Relaxed surfaces of CsAu3 (P-62m)

Miller indices refer to the conventional cell with roughly a = 4.8 Å, c = 6.3 Å. A slab's termination, or an adsorbate's site, needn't be the most stable one. Unless it was free, the lattice is the bulk crystal's, which may come from another functional.

A (0001) slab (6 Au and 2 Cs atoms), relaxed in r2SCAN+rVV10 with the first 4 atoms held:
8
Lattice="4.7793 0 0 -2.3897 4.139 0 0 0 25.8191" pbc="T T F"
Au 1.608 0 11.336
Au -0.804 1.392 11.336
Au 1.586 2.747 11.336
Cs 0 0 14.483
Cs 0 0 8.315
Au 1.6 0 17.616
Au -0.8 1.386 17.616
Au 1.59 2.753 17.616

A (11-21) slab (21 Au and 7 Cs atoms), relaxed in r2SCAN+rVV10 with the first 12 atoms held:
28
Lattice="7.9019 0 0 3.5659 7.0516 0 0 0 30.1698" pbc="T T F"
Cs 10.023 6.163 12.658
Au 8.476 1.987 13.024
Au 7.031 4.323 13.044
Au 5.598 6.667 13.024
Cs 3.566 2.193 14.892
Au 0.574 0.353 15.278
Au 7.044 2.697 15.258
Au 5.585 5.069 15.258
Cs 8.577 5.274 17.126
Au 7.031 1.099 17.492
Au 5.585 3.434 17.512
Au 4.153 5.778 17.492
Cs 11.401 7.011 7.764
Au 3.454 0.495 8.536
Au 2 2.859 8.536
Au 8.498 5.225 8.605
Cs 5.005 3.077 10.313
Au 1.924 1.183 10.769
Au 8.474 3.571 10.796
Au 7.011 5.95 10.796
Cs 2.051 1.261 19.652
Au 5.664 1.861 19.747
Au 4.217 4.214 19.747
Au 10.576 6.503 19.713
Au 5.521 0.165 21.904
Au 2.638 4.852 21.904
Au 4.12 2.534 21.979
Cs 7.01 4.311 22.478

A (11-23) slab (21 Au and 7 Cs atoms), relaxed in r2SCAN+rVV10 with the first 12 atoms held:
28
Lattice="8.278 0 0 4.139 9.539 0 0 0 26.1108" pbc="T T F"
Cs 4.139 5.947 11.343
Au 2.747 0.884 11.601
Au 5.531 0.884 11.601
Au 8.278 0.867 11.615
Cs 8.278 4.151 12.919
Au 5.531 8.627 13.177
Au 8.278 8.611 13.192
Au 11.025 8.627 13.177
Cs 4.139 2.355 14.496
Au 4.139 6.815 14.768
Au 6.886 6.831 14.754
Au 9.67 6.831 14.754
Cs 8.278 1.947 6.941
Au 2.747 4.525 8.498
Au 5.531 4.525 8.498
Au 8.278 4.71 8.755
Cs 8.278 8.062 9.401
Au 4.139 2.612 9.97
Au 1.392 2.679 10.059
Au 6.886 2.679 10.059
Au 8.278 5.04 16.338
Cs 8.278 0.171 16.384
Au 2.765 5.067 16.37
Au 5.513 5.067 16.37
Au 1.398 3.045 17.618
Au 6.88 3.045 17.618
Au 4.139 3.013 17.734
Cs 8.278 8.528 17.675
